Relaxed structures: Pnma Sr3SiO(010) on Pnma Sr2Si(100)

2 cells of Sr3SiO(010) on 2 of Sr2Si(100), with [101] along [001]; the film is strained by +1.8% and −5.0% in the plane and +1.2% along its normal. The learned potential PET-MAD placed the film on the substrate, for up to three pairs of terminations. DFT then relaxed up to 6 Å on each side of the interface, with the rest of the substrate held and the rest of the film rigid, and the same atoms of each slab alone.

The interface (20 O, 44 Si and 108 Sr atoms), relaxed in r2SCAN+rVV10:
172
Lattice="0 9.5599 0 -10.2409 0 0 0 0 64" pbc="T T F"
Sr -8.96 7.679 7.106
Sr -3.839 7.679 7.106
Sr -8.963 3.753 7.599
Sr -3.842 3.753 7.599
Si -6.396 5.834 8.37
Si -1.276 5.834 8.37
Si -8.959 0.947 8.792
Si -3.839 0.947 8.792
Sr -6.398 8.96 9.449
Sr -1.278 8.96 9.449
Sr -6.395 3.102 10.431
Sr -1.274 3.102 10.431
Sr -8.954 6.441 10.774
Sr -3.834 6.441 10.774
Sr -8.962 0.728 11.944
Sr -3.841 0.728 11.944
Si -8.961 3.799 12.709
Si -3.84 3.799 12.709
Si -6.4 8.579 12.652
Si -1.28 8.579 12.652
Sr -6.4 5.524 13.474
Sr -1.28 5.524 13.474
Sr -6.4 1.676 14.549
Sr -1.28 1.676 14.549
Sr -8.961 7.883 14.858
Sr -3.84 7.883 14.858
Sr -8.961 4.036 15.933
Sr -3.84 4.036 15.933
Si -6.4 5.761 16.698
Si -1.28 5.761 16.698
Si -8.961 0.981 16.755
Si -3.84 0.981 16.755
Sr -6.4 8.816 17.519
Sr -1.28 8.816 17.519
Sr -6.4 3.103 18.594
Sr -1.28 3.103 18.594
Sr -8.961 6.456 18.904
Sr -3.84 6.456 18.904
Sr -8.961 0.744 19.978
Sr -3.84 0.744 19.978
Si -6.4 8.579 20.743
Si -1.28 8.579 20.743
Si -8.961 3.799 20.8
Si -3.84 3.799 20.8
Sr -6.4 5.524 21.565
Sr -1.28 5.524 21.565
Sr -6.4 1.676 22.639
Sr -1.28 1.676 22.639
Sr -8.961 7.883 22.949
Sr -3.84 7.883 22.949
Sr -8.961 4.036 24.024
Sr -3.84 4.036 24.024
Si -8.961 0.981 24.845
Si -3.84 0.981 24.845
Si -6.4 5.761 24.789
Si -1.28 5.761 24.789
Sr -1.27 8.831 25.513
Sr -6.409 8.88 25.723
Sr -1.329 3.033 26.623
Sr -6.371 3.123 26.701
Sr -9.014 6.531 26.881
Sr -3.688 6.482 26.902
Sr -3.792 0.738 28.068
Sr -9.117 0.894 28.189
Si -1.286 8.476 28.579
Si -3.803 3.857 28.75
Si -8.787 3.965 28.854
Si -6.462 9.096 29.184
Sr -1.179 5.547 29.258
Sr -6.31 5.865 29.45
Sr -6.261 2.614 30.612
Sr -9.175 8.348 31.151
Sr -2.349 0.32 31.38
O -5.652 5.556 31.684
O -0.121 0.646 31.801
Sr -9.858 2.882 31.83
Sr -3.412 4.971 31.932
Sr -5.603 7.886 32.122
Sr -6.211 5.164 34.002
Si -2.946 7.771 34.012
Si -2.614 2.89 34.075
Sr -0.304 0.373 34.185
Sr -5.345 1.163 34.246
Sr -0.169 5.804 34.173
Si -7.977 7.828 34.306
Si -8.064 2.867 34.393
Sr -3.019 5.204 36.334
Sr -5.239 7.841 36.275
Sr -0.145 3.077 36.377
Sr -8.048 0.453 36.594
O -5.463 0.715 36.685
O -5.534 5.477 36.704
O -0.436 5.486 36.653
O -0.369 0.681 36.774
Sr -2.918 0.923 36.934
Sr -8.079 5.724 36.977
Sr -5.821 3.112 37.092
Sr -0.678 7.856 37.066
Sr -5.737 0.374 39.244
Sr -0.105 0.955 39.245
Si -8.121 3.183 39.245
Si -3.094 3.157 39.246
Sr -0.617 5.154 39.244
Sr -5.226 5.735 39.245
Si -8.214 7.937 39.246
Si -3.001 7.963 39.245
Sr -5.805 3.085 41.443
Sr -0.685 7.865 41.443
Sr -2.947 0.953 41.532
Sr -8.068 5.733 41.532
O -5.511 0.695 41.79
O -0.391 0.695 41.789
O -5.511 5.475 41.789
O -0.391 5.475 41.79
Sr -8.075 0.439 42.046
Sr -2.954 5.219 42.046
Sr -0.09 3.084 42.131
Sr -5.211 7.864 42.131
Sr -0.674 0.435 44.332
Sr -5.282 1.012 44.334
Si -8.025 2.991 44.334
Si -2.815 3.015 44.334
Sr -5.795 5.215 44.332
Sr -0.162 5.793 44.334
Si -7.936 7.795 44.334
Si -2.905 7.771 44.334
Sr -0.094 3.085 46.533
Sr -5.214 7.865 46.533
Sr -8.075 0.438 46.619
Sr -2.955 5.218 46.619
O -5.513 0.694 46.877
O -0.391 0.696 46.876
O -5.511 5.476 46.876
O -0.392 5.474 46.877
Sr -2.948 0.953 47.136
Sr -8.068 5.733 47.136
Sr -5.808 3.085 47.22
Sr -0.688 7.865 47.22
Sr -5.737 0.374 49.42
Sr -0.105 0.955 49.421
Si -8.121 3.183 49.422
Si -3.094 3.157 49.423
Sr -0.617 5.154 49.42
Sr -5.226 5.735 49.421
Si -8.214 7.937 49.423
Si -3.001 7.963 49.422
Sr -5.877 3.089 51.618
Sr -0.757 7.869 51.618
Sr -2.93 0.965 51.668
Sr -8.051 5.745 51.668
O -0.423 0.668 51.902
O -5.543 5.448 51.902
O -5.456 0.718 51.989
O -0.335 5.497 51.989
Sr -8.128 0.407 52.263
Sr -3.008 5.187 52.263
Sr -0.127 3.046 52.377
Sr -5.247 7.826 52.377
Si -2.648 3.012 54.447
Si -7.768 7.792 54.447
Sr -5.139 1.158 54.462
Si -8.079 2.796 54.45
Sr -0.019 5.938 54.462
Si -2.959 7.576 54.45
Sr -0.968 0.273 54.818
Sr -6.088 5.053 54.818
Sr -8.18 0.354 56.628
Sr -0.097 3.029 56.648
Sr -3.059 5.134 56.628
Sr -5.217 7.809 56.648
O -0.039 0.876 56.878
O -5.16 5.656 56.878

The strained slab of Pnma Sr3SiO(010) alone (20 O, 20 Si and 60 Sr atoms), relaxed in r2SCAN+rVV10:
100
Lattice="0 9.5599 0 -10.2409 0 0 0 0 38.4" pbc="T T F"
Sr -8.639 2.47 6.616
Sr -9.798 8.234 6.586
O -10.132 0.848 6.7
O -4.947 5.551 6.706
Sr -5.09 7.74 6.789
Sr -2.881 4.767 6.966
Sr -0.916 0.898 8.83
Sr -5.851 5.117 8.845
Si -2.603 7.638 8.944
Si -7.665 7.925 8.94
Sr -5.494 1.142 9.069
Sr -10.145 5.667 9.181
Si -8.102 3.123 9.527
Si -3.072 3.061 9.496
Sr -5.187 7.906 11.094
Sr -8.123 0.492 11.377
Sr -2.958 5.378 11.434
Sr -0.234 3.135 11.457
O -5.536 0.72 11.58
O -0.319 5.566 11.639
O -0.422 0.763 11.683
O -5.481 5.591 11.684
Sr -0.682 7.957 11.843
Sr -2.972 0.967 11.926
Sr -5.718 3.163 11.915
Sr -7.996 5.737 11.943
Sr -5.718 0.449 14.169
Sr -0.086 1.03 14.17
Si -3.075 3.232 14.172
Si -8.102 3.258 14.171
Sr -0.597 5.229 14.169
Sr -5.207 5.81 14.17
Si -8.195 8.012 14.172
Si -2.981 8.038 14.171
Sr -5.786 3.16 16.369
Sr -0.666 7.94 16.369
Sr -2.928 1.028 16.457
Sr -8.048 5.808 16.457
O -5.492 0.77 16.715
O -0.372 0.77 16.714
O -5.492 5.55 16.714
O -0.371 5.55 16.715
Sr -8.055 0.514 16.972
Sr -2.935 5.294 16.972
Sr -0.071 3.159 17.056
Sr -5.191 7.939 17.056
Sr -0.655 0.51 19.257
Sr -5.263 1.087 19.259
Si -8.006 3.066 19.259
Si -2.796 3.09 19.259
Sr -5.775 5.29 19.257
Sr -0.143 5.867 19.259
Si -2.885 7.846 19.259
Si -7.917 7.87 19.259
Sr -8.056 0.513 21.544
Sr -0.074 3.16 21.459
Sr -2.935 5.293 21.544
Sr -5.195 7.94 21.459
O -5.493 0.769 21.803
O -0.371 0.771 21.802
O -0.373 5.549 21.803
O -5.492 5.551 21.802
Sr -2.928 1.028 22.062
Sr -5.789 3.16 22.145
Sr -8.049 5.808 22.062
Sr -0.668 7.94 22.145
Sr -5.718 0.449 24.346
Sr -0.086 1.03 24.346
Si -3.075 3.232 24.348
Si -8.102 3.258 24.347
Sr -0.597 5.229 24.346
Sr -5.207 5.81 24.346
Si -8.195 8.012 24.348
Si -2.981 8.038 24.347
Sr -5.858 3.164 26.543
Sr -0.738 7.944 26.543
Sr -2.911 1.04 26.593
Sr -8.031 5.819 26.593
O -0.403 0.743 26.828
O -5.524 5.523 26.828
O -5.436 0.792 26.915
O -0.316 5.572 26.915
Sr -8.109 0.482 27.188
Sr -2.989 5.262 27.188
Sr -0.107 3.121 27.302
Sr -5.228 7.901 27.302
Sr -5.12 1.233 29.387
Si -8.06 2.871 29.375
Si -2.628 3.087 29.372
Sr 0 6.013 29.387
Si -2.94 7.651 29.375
Si -7.749 7.867 29.372
Sr -0.948 0.348 29.743
Sr -6.069 5.128 29.743
Sr -8.16 0.429 31.553
Sr -0.077 3.104 31.573
Sr -3.04 5.209 31.553
Sr -5.198 7.884 31.573
O -0.02 0.951 31.804
O -5.14 5.731 31.804
